Relaxed crystal structures

Ta3GaB (Cmcm), relaxed in r2SCAN:
{"group": "Cmcm", "cell": {"a": 3.308, "b": 10.669, "c": 8.558}, "sites": [["Ta", "4c", 0, 0.0496, 0.25], ["Ta", "8f", 0, 0.3646, 0.0533], ["Ga", "4c", 0, 0.7448, 0.25], ["B", "4a", 0, 0, 0]]}

Ta18Ga6BC5 (C2/m), no spin, relaxed in r2SCAN:
{"group": "C2/m", "cell": {"a": 10.764, "b": 9.743, "c": 8.388, "beta": 90.11}, "sites": [["B", "2a", 0, 0, 0], ["C", "4g", 0, 0.334, 0], ["C", "2c", 0, 0, 0.5], ["C", "4h", 0, 0.3336, 0.5], ["Ta", "4i", 0.0497, 0, 0.254], ["Ta", "8j", 0.0494, 0.3336, 0.2503], ["Ta", "4i", 0.3672, 0, 0.0521], ["Ta", "8j", 0.3659, 0.3309, 0.0516], ["Ta", "4i", 0.3664, 0, 0.4492], ["Ta", "8j", 0.3662, 0.3326, 0.4494], ["Ga", "4i", 0.744, 0, 0.2493], ["Ga", "8j", 0.7426, 0.3334, 0.2504]]}

Ta54N (P-4m2), no spin, relaxed in r2SCAN:
{"group": "P-4m2", "cell": {"a": 9.964, "c": 9.907}, "sites": [["N", "1a", 0, 0, 0], ["Ta", "4j", 0.1825, 0, 0.0882], ["Ta", "4j", 0.1665, 0, 0.4157], ["Ta", "4j", 0.1722, 0, 0.7456], ["Ta", "2g", 0, 0.5, 0.9153], ["Ta", "2g", 0, 0.5, 0.5839], ["Ta", "2g", 0, 0.5, 0.2488], ["Ta", "8l", 0.1676, 0.3353, 0.0842], ["Ta", "8l", 0.1651, 0.3329, 0.4174], ["Ta", "8l", 0.1708, 0.3366, 0.7467], ["Ta", "4k", 0.3349, 0.5, 0.9163], ["Ta", "4k", 0.3334, 0.5, 0.5826], ["Ta", "4k", 0.3336, 0.5, 0.2501]]}

HeTa54 (P-4m2), no spin, relaxed in r2SCAN:
{"group": "P-4m2", "cell": {"a": 9.923, "c": 9.954}, "sites": [["He", "1a", 0, 0, 0], ["Ta", "4j", 0.1819, 0, 0.0923], ["Ta", "4j", 0.1669, 0, 0.4175], ["Ta", "4j", 0.1682, 0, 0.7462], ["Ta", "2g", 0, 0.5, 0.9157], ["Ta", "2g", 0, 0.5, 0.5811], ["Ta", "2g", 0, 0.5, 0.2494], ["Ta", "8l", 0.1666, 0.3336, 0.0838], ["Ta", "8l", 0.1666, 0.3339, 0.4165], ["Ta", "8l", 0.1675, 0.335, 0.748], ["Ta", "4k", 0.3337, 0.5, 0.9176], ["Ta", "4k", 0.3343, 0.5, 0.583], ["Ta", "4k", 0.3334, 0.5, 0.2491]]}

Ta3GaC (Cmcm), relaxed in revTPSS:
{"group": "Cmcm", "cell": {"a": 3.212, "b": 10.727, "c": 8.357}, "sites": [["Ta", "4c", 0, 0.0483, 0.25], ["Ta", "8f", 0, 0.3669, 0.0493], ["Ga", "4c", 0, 0.7437, 0.25], ["C", "4a", 0, 0, 0]]}
